Relaxed point defects in SnGe2Si2 (I-4)

Each is one defect in a periodic cell, named by the atoms that it adds and removes. Nearby atoms may have rearranged, and its site needn't be the most stable one. Unless it was free, the lattice is the bulk crystal's, which may come from another functional.

One interstitial Sn atom (Ge20Si20Sn11, charge -2), relaxed in r2SCAN+rVV10:
51
Lattice="0 9.0502 -5.7416 9.0502 0 -5.7416 -4.5251 -4.5251 -8.6124" pbc="T T T"
Sn 4.508 4.516 -20.007
Si 3.599 1.874 -17.099
Sn -0.252 4.335 -16.039
Ge 5.545 2.629 -15.904
Ge 1.925 0.935 -15.653
Si 2.794 -0.925 -14.425
Si 0.942 2.676 -14.343
Sn 4.544 4.505 -14.349
Ge 1.138 -1.834 -12.978
Ge -0.903 1.859 -13.037
Sn 4.662 -0.082 -12.88
Ge 2.759 3.287 -12.892
Ge -2.599 5.442 -12.737
Ge 6.259 5.441 -12.587
Si 1.98 5.156 -11.711
Si -1.782 3.528 -11.575
Si 1.776 -3.594 -11.479
Si 7.165 3.579 -11.455
Sn 0.078 0.012 -11.446
Si 3.633 1.692 -11.363
Si 5.42 -1.97 -11.311
Si 5.425 7.243 -11.286
Ge 3.498 6.314 -10.216
Ge 3.469 -2.63 -10.072
Ge 5.469 2.591 -10.102
Sn 0.019 4.628 -10.08
Ge -1.799 -0.937 -9.851
Ge 1.895 1.015 -9.847
Ge 7.142 8.114 -9.844
Ge 6.932 -1.091 -9.706
Si 2.167 7.946 -9.059
Si -2.607 0.985 -8.657
Si -0.996 -2.852 -8.627
Si 6.374 0.957 -8.632
Sn 4.556 4.544 -8.596
Si 2.593 -0.877 -8.537
Si 0.995 2.834 -8.526
Si -1.131 6.24 -8.312
Ge 0.988 -2.33 -7.472
Ge 8.139 1.873 -7.255
Ge -0.992 2.121 -7.335
Ge 0.825 7.133 -7.234
Sn 4.514 0.066 -7.058
Ge 2.704 3.627 -7.005
Sn 1.013 0.739 -6.499
Si 1.855 5.505 -5.803
Si 3.7 1.994 -5.52
Sn 0.112 -1.461 -5.129
Sn 0.017 4.547 -4.263
Ge 1.988 1.189 -4.081
Si 0.988 2.773 -2.665

One interstitial Sn atom (Ge20Si20Sn11, charge -4), loosely relaxed in r2SCAN+rVV10:
51
Lattice="0 9.0502 -5.7416 9.0502 0 -5.7416 -4.5251 -4.5251 -8.6124" pbc="T T T"
Si 3.435 2.073 -17.094
Ge 5.427 2.746 -15.961
Sn -0.094 4.371 -15.891
Ge 1.806 0.961 -15.712
Si 2.757 -0.887 -14.517
Sn 4.494 4.601 -14.359
Si 1.004 2.658 -14.245
Ge 1.027 -1.76 -13.134
Ge -0.949 1.914 -13.066
Sn 4.57 0.007 -12.945
Ge -2.62 5.494 -12.857
Ge 2.728 3.424 -12.801
Ge 6.31 5.584 -12.741
Si 1.929 5.381 -11.72
Si 1.725 -3.472 -11.588
Si -1.851 3.601 -11.625
Si 7.2 3.693 -11.639
Sn -0.001 0.041 -11.5
Si 5.475 -1.879 -11.439
Si 5.394 7.308 -11.382
Si 3.686 1.81 -11.348
Ge 3.527 -2.615 -10.253
Ge 5.552 2.741 -10.15
Ge 3.585 6.27 -10.172
Sn 0.017 4.596 -10.136
Ge 1.896 0.998 -9.958
Ge 7.093 8.243 -9.961
Ge -1.902 -0.866 -9.904
Si 2.412 7.984 -8.994
Si 2.696 -0.916 -8.762
Si 6.481 0.984 -8.833
Si -2.754 1.064 -8.763
Si -0.948 -2.721 -8.634
Si 0.867 2.714 -8.63
Si -1.051 6.347 -8.504
Sn 4.313 4.351 -8.439
Ge 1.013 -2.034 -7.476
Ge -1.077 2.013 -7.467
Sn 4.557 0.101 -7.265
Ge 8.141 1.927 -7.346
Ge 0.915 7.133 -7.335
Ge 2.09 3.325 -6.669
Si 1.78 5.543 -5.787
Si 3.622 1.86 -5.624
Sn 0.542 -0.938 -5.174
Sn 0.289 1.733 -5.225
Ge -1.908 -1.028 -4.237
Sn -0.128 4.807 -4.237
Ge 2.796 1.3 -3.449
Si 0.933 2.837 -2.838
Sn -0.001 0.017 -0.047

One interstitial Sn atom (Ge20Si20Sn11, charge -1, atomic moments summing to 0.4 μB), relaxed in r2SCAN+rVV10:
51
Lattice="0 9.0502 -5.7416 9.0502 0 -5.7416 -4.5251 -4.5251 -8.6124" pbc="T T T"
Sn 4.499 4.509 -20.039
Si 3.566 1.841 -17.118
Ge 5.489 2.617 -15.925
Sn -0.029 4.473 -15.807
Ge 1.904 0.944 -15.636
Si 2.723 -0.947 -14.425
Sn 4.51 4.484 -14.354
Si 0.962 2.657 -14.248
Ge 1.018 -1.871 -13.03
Ge -0.937 1.847 -13.029
Sn 4.579 -0.042 -12.899
Ge 2.688 3.447 -12.792
Ge -2.623 5.445 -12.781
Ge 6.285 5.404 -12.65
Si 1.815 -3.593 -11.563
Si -1.845 3.529 -11.596
Si 1.88 5.362 -11.612
Sn 0.036 -0.016 -11.462
Si 7.161 3.532 -11.503
Si 5.472 -1.919 -11.379
Si 3.597 1.767 -11.369
Si 5.436 7.193 -11.328
Ge 3.555 -2.695 -10.197
Ge 5.458 2.596 -10.114
Sn -0.055 4.58 -10.075
Ge 3.535 6.351 -10.139
Ge -1.854 -0.959 -9.895
Ge 1.877 0.98 -9.889
Ge 7.139 8.076 -9.885
Ge 6.957 -1.04 -9.759
Si 2.723 -0.972 -8.736
Si -2.679 0.952 -8.706
Si 2.567 8.012 -8.698
Si 6.346 0.961 -8.645
Si 0.943 2.792 -8.566
Sn 4.555 4.521 -8.581
Si -0.961 -2.717 -8.524
Si -1.111 6.271 -8.364
Ge 1.023 -2.04 -7.4
Ge -1.03 2.006 -7.353
Ge 8.093 1.862 -7.257
Ge 0.875 7.113 -7.226
Sn 4.516 0 -7.114
Ge 2.659 3.599 -7.046
Sn 1.068 0.664 -6.665
Si 1.844 5.455 -5.79
Si 3.59 1.89 -5.603
Sn 0.35 -1.292 -4.725
Sn -0.01 4.503 -4.279
Ge 1.941 1.03 -4.059
Si 0.937 2.703 -2.704

One interstitial Sn atom (Ge20Si20Sn11, charge -3, atomic moments summing to 0.4 μB), loosely relaxed in r2SCAN+rVV10:
51
Lattice="0 9.0502 -5.7416 9.0502 0 -5.7416 -4.5251 -4.5251 -8.6124" pbc="T T T"
Si 3.492 2.002 -17.165
Ge 5.418 2.745 -15.981
Sn -0.094 4.331 -15.857
Ge 1.908 0.974 -15.672
Si 2.766 -0.931 -14.513
Sn 4.463 4.59 -14.375
Si 0.999 2.641 -14.224
Ge 1.015 -1.788 -13.123
Ge -0.967 1.899 -13.055
Sn 4.55 0.02 -12.937
Ge 2.709 3.448 -12.787
Ge -2.653 5.502 -12.839
Ge 6.275 5.538 -12.738
Si 7.148 3.634 -11.651
Si 1.86 5.374 -11.688
Si 1.71 -3.502 -11.567
Si -1.86 3.603 -11.623
Sn -0.032 0.022 -11.486
Si 5.443 -1.861 -11.421
Si 5.391 7.295 -11.392
Si 3.605 1.801 -11.337
Ge 3.49 -2.601 -10.227
Ge 5.512 2.664 -10.168
Ge 3.523 6.362 -10.217
Sn -0.017 4.554 -10.085
Ge 7.073 -1.019 -9.913
Ge -1.946 -0.862 -9.879
Ge 1.825 1.01 -9.91
Ge 7.074 8.209 -9.942
Si 2.337 8.031 -8.999
Si -2.772 1.088 -8.752
Si 2.632 -0.914 -8.728
Si 6.374 0.961 -8.741
Si -0.987 -2.725 -8.631
Sn 4.549 4.556 -8.631
Si 0.866 2.724 -8.52
Si -1.082 6.333 -8.479
Ge 0.938 -2.017 -7.425
Ge 8.128 1.887 -7.357
Ge -1.072 1.875 -7.328
Ge 0.88 7.147 -7.316
Sn 4.477 0.082 -7.197
Ge 2.615 3.629 -7.097
Sn 9.019 0.004 -5.761
Si 1.82 5.528 -5.85
Si 3.562 1.944 -5.662
Sn 0.793 1.755 -5.417
Sn 0.417 -0.892 -5.134
Sn -0.096 4.67 -4.322
Ge 2.883 1.332 -3.37
Si 0.946 2.789 -2.825

One interstitial Ge atom (Ge21Si20Sn10, charge -2), loosely relaxed in r2SCAN+rVV10:
51
Lattice="0 9.0502 -5.7416 9.0502 0 -5.7416 -4.5251 -4.5251 -8.6124" pbc="T T T"
Si 3.425 1.808 -17.184
Ge 5.369 2.535 -16.01
Sn 0.04 4.541 -15.83
Ge 1.798 0.947 -15.659
Si 2.679 -0.914 -14.444
Sn 4.566 4.491 -14.409
Si 0.945 2.7 -14.26
Ge -0.969 1.836 -13.105
Ge 0.978 -1.879 -13.035
Sn 4.55 0.018 -12.936
Ge 6.456 5.545 -12.875
Ge 2.657 3.595 -12.803
Ge -2.033 5.682 -12.379
Si 7.237 3.573 -11.701
Si 1.994 5.622 -11.714
Si 1.891 -3.582 -11.615
Si -1.886 3.412 -11.59
Sn 0.019 0.008 -11.494
Si 3.638 1.917 -11.431
Si 5.523 7.276 -11.412
Si 5.564 -1.746 -11.346
Ge -0.055 6.071 -10.706
Ge 3.654 -2.683 -10.251
Ge 5.497 2.818 -10.204
Ge 3.595 6.538 -10.204
Ge 1.968 0.975 -10.018
Ge 7.244 8.135 -9.999
Ge -1.862 -0.963 -9.937
Ge 7.041 -0.683 -9.774
Sn -0.85 3.889 -9.297
Si 2.882 -0.889 -8.894
Si -2.667 0.943 -8.744
Si 2.656 8.149 -8.702
Si -0.786 -2.614 -8.556
Si 6.311 1.223 -8.617
Sn 4.437 4.61 -8.637
Si -0.906 6.632 -8.505
Sn -4.257 -4.343 -8.359
Si 1.017 2.463 -8.434
Ge 1.191 -1.744 -7.51
Sn 4.531 0.086 -7.162
Ge -0.938 1.681 -7.208
Ge 8.129 1.883 -7.201
Ge 0.966 7.312 -7.206
Ge 2.625 3.565 -7.059
Si 1.806 5.49 -5.882
Sn 0.035 -0.189 -5.643
Si 3.549 1.892 -5.608
Sn -0.039 4.522 -4.337
Ge 1.852 1.002 -4.153
Si 0.922 2.709 -2.758

One interstitial Ge atom (Ge21Si20Sn10, charge -4), relaxed in r2SCAN+rVV10:
51
Lattice="0 9.0502 -5.7416 9.0502 0 -5.7416 -4.5251 -4.5251 -8.6124" pbc="T T T"
Si 3.539 1.849 -16.979
Ge 5.463 2.634 -15.847
Sn -0.094 4.47 -15.774
Ge 1.835 0.954 -15.549
Si 2.598 -0.986 -14.396
Sn 4.493 4.528 -14.294
Si 0.876 2.677 -14.178
Ge 0.858 -1.923 -13.015
Ge -1.064 1.858 -13.006
Sn 4.475 -0.029 -12.892
Ge -2.715 5.485 -12.798
Ge 6.449 5.45 -12.785
Ge 2.604 3.554 -12.728
Si 7.278 3.495 -11.684
Si -1.958 3.563 -11.566
Si 1.767 -3.57 -11.517
Si 1.861 5.446 -11.458
Si 5.458 -1.862 -11.351
Sn -0.026 0.001 -11.442
Si 3.573 1.839 -11.35
Si 5.586 6.871 -11.06
Ge 3.267 7.414 -11.028
Ge 5.578 2.601 -10.257
Ge 3.528 -2.644 -10.136
Sn -0.063 4.444 -10.053
Ge -1.953 -0.976 -9.937
Ge 1.896 0.919 -9.877
Ge 7.182 8.111 -9.799
Sn 5.201 4.97 -9.219
Ge 2.698 5.329 -9.016
Si 6.386 0.979 -8.762
Si -2.717 0.912 -8.687
Si 2.664 7.89 -8.701
Si 2.741 -0.942 -8.635
Si -1.031 -2.684 -8.533
Si 0.967 2.634 -8.478
Si -0.96 6.357 -8.521
Ge 0.951 -1.987 -7.322
Ge -0.922 1.76 -7.336
Ge 8.045 1.924 -7.302
Ge 0.904 7.19 -7.226
Sn 4.701 -0.039 -7.116
Ge 2.695 3.571 -7.055
Si 1.766 5.417 -5.826
Sn 0.04 -0.074 -5.74
Sn 8.944 0.035 -5.715
Si 3.484 1.781 -5.651
Sn -0.092 4.581 -4.265
Ge -1.879 -0.966 -4.166
Ge 1.859 0.905 -4.057
Si 0.884 2.723 -2.8

One interstitial Ge atom (Ge21Si20Sn10, charge +1, atomic moments summing to 0.4 μB), loosely relaxed in r2SCAN+rVV10:
51
Lattice="0 9.0502 -5.7416 9.0502 0 -5.7416 -4.5251 -4.5251 -8.6124" pbc="T T T"
Si 3.533 1.879 -17.114
Ge 5.487 2.609 -15.93
Sn 0.035 4.532 -15.805
Ge 1.859 0.96 -15.658
Si 2.66 -0.954 -14.481
Sn 4.494 4.478 -14.384
Sn 4.512 -4.489 -14.342
Si 0.967 2.692 -14.262
Ge 0.956 -1.884 -13.064
Ge -0.912 1.897 -13.032
Sn 4.51 -0.02 -12.944
Ge 2.646 3.539 -12.782
Ge -2.642 5.49 -12.804
Ge 6.325 5.511 -12.804
Si 1.852 -3.563 -11.607
Si 7.11 3.487 -11.556
Si -1.881 3.564 -11.612
Si 1.866 5.468 -11.615
Sn -0.008 -0.022 -11.501
Si 5.466 -1.856 -11.413
Si 3.548 1.807 -11.405
Si 5.459 7.232 -11.374
Ge 3.578 -2.679 -10.203
Ge 3.542 6.423 -10.19
Ge 5.389 2.628 -10.118
Sn -0.016 4.527 -10.132
Ge -1.873 -0.999 -9.953
Ge 7.136 -0.911 -9.987
Ge 1.891 0.872 -9.946
Ge 7.166 8.099 -9.936
Si -2.71 0.887 -8.766
Si 2.698 -1.007 -8.737
Si 6.355 0.951 -8.713
Si 2.727 8.151 -8.746
Si 0.926 2.607 -8.562
Sn 4.496 4.577 -8.623
Si -0.96 6.488 -8.551
Si -0.952 -2.699 -8.538
Ge 0.975 -1.925 -7.343
Ge -1.013 1.761 -7.312
Ge 8.075 1.883 -7.322
Ge 1.01 7.286 -7.32
Sn 4.509 -0.011 -7.202
Ge -0.136 4.558 -7.158
Ge 2.651 3.552 -7.067
Sn 0.035 -0.068 -5.768
Si 1.849 5.523 -5.83
Si 3.572 1.832 -5.668
Ge 1.879 0.956 -4.221
Sn -0.023 4.526 -4.22
Si 0.955 2.626 -2.78

One interstitial Ge atom (Ge21Si20Sn10, charge -1, atomic moments summing to 0.5 μB), loosely relaxed in r2SCAN+rVV10:
51
Lattice="0 9.0502 -5.7416 9.0502 0 -5.7416 -4.5251 -4.5251 -8.6124" pbc="T T T"
Si 3.445 1.817 -17.155
Ge 5.367 2.543 -15.958
Sn 0.034 4.529 -15.828
Ge 1.809 0.949 -15.642
Si 2.686 -0.921 -14.441
Sn 4.553 4.497 -14.378
Si 0.942 2.7 -14.248
Ge -0.966 1.847 -13.073
Ge 0.997 -1.88 -13.019
Sn 4.535 0.023 -12.921
Ge 6.446 5.544 -12.858
Ge 2.644 3.602 -12.795
Ge -2.206 5.627 -12.499
Si 1.982 5.625 -11.689
Si 1.89 -3.589 -11.603
Si -1.931 3.423 -11.575
Si 7.225 3.614 -11.642
Sn 0.017 0.001 -11.483
Si 3.625 1.922 -11.423
Si 5.535 7.272 -11.416
Si 5.534 -1.758 -11.348
Ge -0.132 6.159 -10.848
Ge 3.642 -2.691 -10.227
Ge 5.487 2.794 -10.189
Ge 3.607 6.526 -10.206
Ge 1.968 0.956 -10.007
Ge 7.24 8.12 -9.978
Ge -1.859 -0.963 -9.925
Ge 7.045 -0.726 -9.787
Sn -0.578 3.915 -9.47
Si 2.871 -0.899 -8.864
Si -2.678 0.937 -8.728
Si 2.663 8.142 -8.715
Si -0.807 -2.63 -8.555
Si 6.321 1.192 -8.628
Sn 4.465 4.613 -8.632
Si -0.9 6.552 -8.535
Sn -4.315 -4.399 -8.433
Si 1.088 2.445 -8.375
Ge 1.151 -1.733 -7.49
Sn 4.54 0.083 -7.157
Ge -0.974 1.795 -7.238
Ge 8.131 1.888 -7.219
Ge 0.971 7.265 -7.248
Ge 2.678 3.583 -7.018
Si 1.816 5.498 -5.862
Sn 0.021 -0.093 -5.667
Si 3.578 1.885 -5.591
Sn -0.018 4.538 -4.311
Ge 1.867 1.007 -4.148
Si 0.937 2.712 -2.753

One interstitial Ge atom (Ge21Si20Sn10, charge -3, atomic moments summing to 0.5 μB), loosely relaxed in r2SCAN+rVV10:
51
Lattice="0 9.0502 -5.7416 9.0502 0 -5.7416 -4.5251 -4.5251 -8.6124" pbc="T T T"
Si 3.63 1.896 -16.961
Ge 5.541 2.676 -15.834
Sn -0.101 4.478 -15.797
Ge 1.965 1.011 -15.498
Si 2.627 -0.975 -14.373
Sn 4.497 4.551 -14.307
Si 0.893 2.712 -14.19
Ge 0.843 -1.896 -13.048
Ge -1.064 1.886 -13.045
Sn 4.482 -0.014 -12.868
Ge 6.473 5.398 -12.781
Ge -2.723 5.496 -12.795
Ge 2.623 3.584 -12.74
Si 7.281 3.433 -11.672
Si 1.744 -3.571 -11.554
Si -1.901 3.599 -11.58
Sn -0.079 0.015 -11.486
Si 1.955 5.524 -11.511
Si 3.557 1.866 -11.351
Si 5.448 -1.855 -11.344
Ge 3.554 7.339 -11.053
Si 5.751 6.536 -10.816
Ge 3.499 -2.635 -10.162
Ge 5.596 2.502 -10.228
Sn -0.004 4.531 -10.096
Ge -1.975 -0.982 -9.952
Ge 7.156 -1.001 -9.882
Ge 1.819 0.981 -9.942
Ge 7.209 8.103 -9.787
Sn 5.236 4.769 -9.016
Ge 2.767 5.278 -8.976
Si 2.739 7.854 -8.777
Si 2.595 -0.91 -8.746
Si -2.725 0.905 -8.688
Si 6.345 0.884 -8.67
Si -1.048 -2.691 -8.547
Si 0.883 2.66 -8.508
Si -0.946 6.35 -8.502
Ge 0.918 -1.987 -7.357
Ge -0.937 1.705 -7.328
Ge 8.017 1.914 -7.282
Ge 0.909 7.265 -7.28
Sn 4.404 0.038 -7.157
Ge 2.507 3.667 -7.046
Si 1.69 5.526 -5.809
Sn 0.031 -0.106 -5.722
Sn 8.946 0.042 -5.713
Si 3.421 1.932 -5.687
Sn -0.112 4.578 -4.252
Ge 1.874 0.9 -4.095
Si 0.861 2.681 -2.813

One interstitial Si atom (Ge20Si21Sn10, charge -2), loosely relaxed in r2SCAN+rVV10:
51
Lattice="0 9.0502 -5.7416 9.0502 0 -5.7416 -4.5251 -4.5251 -8.6124" pbc="T T T"
Si 3.407 2.082 -17.068
Ge 5.399 2.821 -15.895
Sn 0.098 4.499 -15.785
Ge 1.787 0.945 -15.718
Si 2.672 -0.932 -14.519
Si 1.094 2.698 -14.25
Sn 4.607 4.687 -14.274
Ge 0.944 -1.823 -13.108
Ge -0.863 2 -13.079
Sn 4.528 0.013 -12.999
Ge 2.738 3.595 -12.786
Ge -2.625 5.51 -12.835
Ge 6.554 5.504 -12.701
Sn -3.871 0.576 -12.227
Si 7.14 3.377 -11.699
Si 1.84 -3.471 -11.622
Si -1.868 3.622 -11.597
Si 1.886 5.483 -11.589
Sn -0.043 0.029 -11.54
Si 5.508 -1.812 -11.437
Si 3.6 1.834 -11.4
Si 5.472 7.181 -11.38
Ge 3.588 -2.587 -10.208
Ge -1.958 -1.112 -10.114
Ge 5.481 2.62 -10.139
Sn 0.021 4.52 -10.079
Ge 3.678 6.176 -10.137
Ge 1.864 0.955 -9.976
Ge 7.107 8.206 -9.979
Si -2.846 0.847 -9.046
Si 2.659 -0.936 -8.751
Si 6.366 0.888 -8.754
Si 2.875 7.873 -8.676
Si -0.914 -2.702 -8.572
Si 0.825 2.595 -8.565
Si -0.883 6.366 -8.523
Sn 4.314 4.267 -8.416
Ge -1.176 1.689 -7.576
Ge 0.978 -1.893 -7.316
Ge 8.045 1.846 -7.331
Ge 1.03 7.178 -7.319
Sn 4.514 -0.031 -7.213
Ge 2.058 3.355 -6.627
Sn 0 0.045 -5.798
Si 1.891 5.602 -5.78
Si 3.554 1.748 -5.618
Si 0.133 2.937 -5.089
Ge -1.83 -0.991 -4.207
Ge 2.011 0.628 -4.157
Si 0.875 2.394 -2.942
Sn 0.015 0.008 -0.029

One interstitial Si atom (Ge20Si21Sn10, charge -4), loosely relaxed in r2SCAN+rVV10:
51
Lattice="0 9.0502 -5.7416 9.0502 0 -5.7416 -4.5251 -4.5251 -8.6124" pbc="T T T"
Si 3.551 1.797 -17.096
Ge 5.454 2.618 -15.88
Sn -0.145 4.416 -15.825
Ge 1.866 0.962 -15.58
Si 2.677 -0.928 -14.363
Sn 4.454 4.517 -14.353
Si 0.921 2.676 -14.185
Ge 0.877 -1.955 -13.169
Ge -0.961 1.795 -12.97
Sn 4.539 -0.009 -12.854
Ge -2.685 5.445 -12.8
Ge 6.335 5.425 -12.753
Ge 2.63 3.519 -12.737
Si 1.724 -3.628 -11.606
Si -1.889 3.535 -11.588
Si 1.799 5.478 -11.626
Si 7.17 3.547 -11.55
Sn 9.006 8.984 -11.486
Sn -0.03 -0.129 -11.434
Si 5.445 7.182 -11.377
Si 5.501 -1.894 -11.337
Si 3.576 1.832 -11.319
Ge 3.518 -2.725 -10.296
Ge 3.474 6.451 -10.186
Ge 5.478 2.64 -10.09
Sn -0.067 4.578 -10.082
Ge -2.018 -0.95 -9.869
Ge 1.849 0.932 -9.89
Ge 7.142 8.044 -9.891
Si 2.689 -1.059 -8.799
Si 2.374 8.09 -8.796
Si 6.414 0.906 -8.718
Si -2.69 0.975 -8.63
Si 0.904 2.741 -8.579
Sn 4.527 4.611 -8.615
Si -1.018 -2.708 -8.539
Si -1.064 6.361 -8.479
Ge 0.934 -1.936 -7.402
Sn 4.566 -0.087 -7.275
Ge -0.963 1.932 -7.307
Ge 8.046 1.897 -7.223
Ge 0.911 7.001 -7.214
Ge 2.632 3.591 -7.132
Sn 0.884 0.415 -6.235
Si 3.321 1.683 -5.907
Si 1.826 5.366 -5.739
Ge -1.723 -0.938 -4.277
Sn -0.024 4.4 -4.223
Si 0.458 0.192 -3.78
Ge 2.97 1.454 -3.587
Si 0.924 2.459 -2.81

One interstitial Si atom (Ge20Si21Sn10, charge -1, atomic moments summing to 0.5 μB), loosely relaxed in r2SCAN+rVV10:
51
Lattice="0 9.0502 -5.7416 9.0502 0 -5.7416 -4.5251 -4.5251 -8.6124" pbc="T T T"
Si 3.408 2.115 -17.005
Ge 5.459 2.752 -15.906
Sn 0.079 4.519 -15.802
Ge 1.771 0.946 -15.707
Si 2.664 -0.923 -14.506
Si 1.079 2.722 -14.257
Sn 4.637 4.622 -14.282
Ge 0.946 -1.816 -13.093
Ge -0.84 2.018 -13.055
Sn 4.508 0.001 -12.963
Ge 2.746 3.578 -12.794
Ge -2.638 5.52 -12.836
Ge 6.562 5.482 -12.701
Si 1.847 -3.467 -11.614
Si 7.135 3.379 -11.638
Si -1.851 3.633 -11.603
Si 1.878 5.466 -11.612
Sn -0.031 0.045 -11.532
Si 5.507 -1.821 -11.418
Si 3.589 1.829 -11.386
Si 5.484 7.164 -11.374
Ge 3.606 -2.625 -10.188
Ge 3.663 6.185 -10.16
Ge -1.976 -1.042 -10.134
Ge 5.462 2.596 -10.111
Sn 0.032 4.515 -10.075
Ge 1.87 0.94 -9.955
Ge 7.116 8.209 -9.972
Si -2.813 0.85 -8.932
Si 2.673 -0.958 -8.744
Si 6.367 0.876 -8.735
Si 2.871 7.892 -8.708
Si -0.967 -2.677 -8.61
Si 0.855 2.604 -8.555
Si -0.868 6.354 -8.511
Sn 4.31 4.287 -8.43
Ge -1.119 1.708 -7.513
Ge 0.959 -1.915 -7.354
Ge 8.035 1.86 -7.321
Ge 1.042 7.206 -7.333
Sn 4.519 -0.046 -7.195
Ge 2.113 3.384 -6.641
Sn 0.014 -0.024 -5.788
Si 1.965 5.649 -5.815
Si 3.568 1.757 -5.618
Si 0.151 2.847 -5.108
Ge -1.829 -1.004 -4.188
Ge 2.013 0.665 -4.154
Sn 0.362 5.131 -3.937
Si 0.858 2.433 -2.932
Sn 0.013 0.017 -0.029

One interstitial Si atom (Ge20Si21Sn10, charge -3, atomic moments summing to 0.4 μB), loosely relaxed in r2SCAN+rVV10:
51
Lattice="0 9.0502 -5.7416 9.0502 0 -5.7416 -4.5251 -4.5251 -8.6124" pbc="T T T"
Si 3.561 1.803 -17.106
Ge 5.453 2.632 -15.885
Sn -0.105 4.469 -15.799
Ge 1.862 0.967 -15.611
Si 2.672 -0.912 -14.378
Sn 4.437 4.522 -14.361
Si 0.906 2.663 -14.209
Ge 0.87 -1.945 -13.196
Ge -0.981 1.807 -12.987
Sn 4.539 -0.018 -12.86
Ge 2.612 3.517 -12.753
Ge 6.333 5.421 -12.77
Ge -2.694 5.451 -12.805
Si 1.739 -3.617 -11.634
Si -1.894 3.542 -11.596
Si 7.166 3.538 -11.568
Si 1.791 5.46 -11.615
Sn -0.014 -0.104 -11.459
Sn 8.998 9.001 -11.488
Si 5.446 7.169 -11.383
Si 5.507 -1.89 -11.336
Si 3.564 1.825 -11.335
Ge 3.515 -2.705 -10.295
Ge 3.479 6.438 -10.192
Ge 5.462 2.649 -10.111
Sn -0.071 4.554 -10.077
Ge -1.986 -0.938 -9.885
Ge 1.847 0.933 -9.888
Ge 7.139 8.036 -9.906
Si 2.68 -1.05 -8.789
Si 6.417 0.912 -8.753
Si 2.426 8.054 -8.739
Si -2.703 0.979 -8.642
Si 0.89 2.721 -8.564
Sn 4.505 4.591 -8.611
Si -1.018 -2.689 -8.519
Si -1.069 6.356 -8.503
Ge 0.941 -1.939 -7.376
Sn 4.583 -0.106 -7.291
Ge -0.964 1.887 -7.286
Ge 8.012 1.901 -7.219
Ge 0.878 7.005 -7.213
Ge 2.624 3.565 -7.118
Sn 0.894 0.396 -6.177
Si 3.348 1.655 -5.891
Si 1.821 5.361 -5.759
Ge -1.686 -0.926 -4.314
Sn -0.031 4.405 -4.24
Si 0.488 0.226 -3.686
Ge 2.997 1.428 -3.526
Si 0.905 2.5 -2.757

One interstitial Ge atom (Ge41Si40Sn20, charge +2), relaxed in r2SCAN+rVV10:
101
Lattice="9.0502 9.0502 -5.7416 13.5753 -4.5251 -2.8708 0 -9.0502 -11.4832" pbc="T T T"
Ge 20.756 -5.484 -18.524
Si 16.251 -5.458 -17.301
Si 19.948 -3.572 -17.333
Si 14.528 -1.845 -17.123
Ge 14.547 -6.414 -15.908
Ge 12.618 -2.655 -15.926
Ge 21.653 -2.643 -15.916
Sn 9.047 -4.529 -15.784
Sn 18.116 -4.522 -15.789
Ge 16.231 -0.97 -15.672
Ge 16.229 -10.021 -15.633
Si 11.722 -9.999 -14.452
Si 11.69 -0.974 -14.486
Si 20.777 -0.953 -14.454
Si 15.47 0.968 -14.489
Si 15.42 -8.104 -14.445
Sn 13.552 -4.54 -14.362
Sn 4.539 -4.55 -14.32
Si 8.086 -2.684 -14.256
Si 17.166 -2.67 -14.264
Si 9.992 -6.371 -14.245
Ge 17.141 -7.175 -13.05
Ge 10.001 -1.889 -13.055
Ge 10.014 -10.933 -13.047
Ge 8.088 -7.174 -13.037
Ge 19.07 -1.886 -13.047
Sn 13.575 0.004 -13.03
Ge 17.153 1.885 -13.048
Sn 4.525 -9.052 -12.914
Sn 13.564 -9.045 -12.921
Ge 11.693 -5.502 -12.785
Ge 6.411 -3.562 -12.779
Ge 15.49 -3.637 -12.849
Si 7.209 -5.478 -11.587
Si 16.27 -5.502 -11.57
Si 10.866 -3.587 -11.605
Sn 9.057 -9.052 -11.488
Sn 9.011 -0.023 -11.508
Sn 18.141 0.02 -11.502
Si 3.577 -7.215 -11.368
Si 12.617 -7.206 -11.372
Si 14.561 -1.921 -11.438
Si 5.476 -1.847 -11.385
Si 21.676 1.847 -11.373
Si 12.588 1.915 -11.438
Ge 5.496 -6.404 -10.184
Ge 14.533 -6.402 -10.18
Ge 12.583 -2.716 -10.164
Ge 14.555 2.714 -10.165
Sn 9.039 4.531 -10.051
Sn 9.044 -4.532 -10.04
Ge 13.578 -0.017 -10.029
Ge 1.871 -8.089 -9.926
Ge 10.925 -8.093 -9.917
Ge 7.157 -0.965 -9.909
Ge 16.301 -0.99 -9.919
Ge 10.851 0.983 -9.922
Ge 19.992 0.962 -9.904
Si 6.372 0.954 -8.71
Sn 13.59 -4.553 -8.575
Sn 4.538 -4.525 -8.626
Si 11.643 -0.985 -8.643
Si 15.498 0.983 -8.648
Sn 13.556 4.559 -8.578
Si 0.927 -6.38 -8.53
Si 10.012 -6.373 -8.516
Si 8.066 -2.691 -8.515
Si 17.165 -2.709 -8.478
Si 9.983 2.704 -8.489
Si 19.075 2.682 -8.508
Ge 8.077 1.877 -7.293
Ge 10.013 7.17 -7.302
Ge 9.93 -1.919 -7.228
Sn 4.536 -0.01 -7.174
Ge 17.213 1.907 -7.224
Ge 2.607 -5.428 -7.114
Sn 13.577 -0.003 -7.056
Ge 11.687 -5.498 -7.037
Ge 6.385 -3.563 -7.043
Ge 15.461 -3.574 -7.032
Ge 11.685 3.57 -7.039
Ge 15.462 5.492 -7.039
Si 7.231 -5.467 -5.858
Si 1.836 -3.557 -5.834
Si 10.903 -3.595 -5.818
Si 7.201 3.569 -5.832
Si 10.886 5.482 -5.836
Sn 9.026 0.018 -5.711
Sn 9.044 9.042 -5.742
Si 14.545 -1.889 -5.594
Si 5.48 -1.849 -5.63
Si 12.599 1.885 -5.602
Ge 3.561 -2.64 -4.437
Ge 12.599 -2.65 -4.413
Ge 5.498 2.641 -4.418
Sn 9.052 -4.53 -4.284
Ge 7.161 -0.967 -4.158
Ge 10.915 0.963 -4.162
Si 2.683 -0.963 -2.961
Si 6.372 0.948 -2.957
Si 8.098 -2.677 -2.762
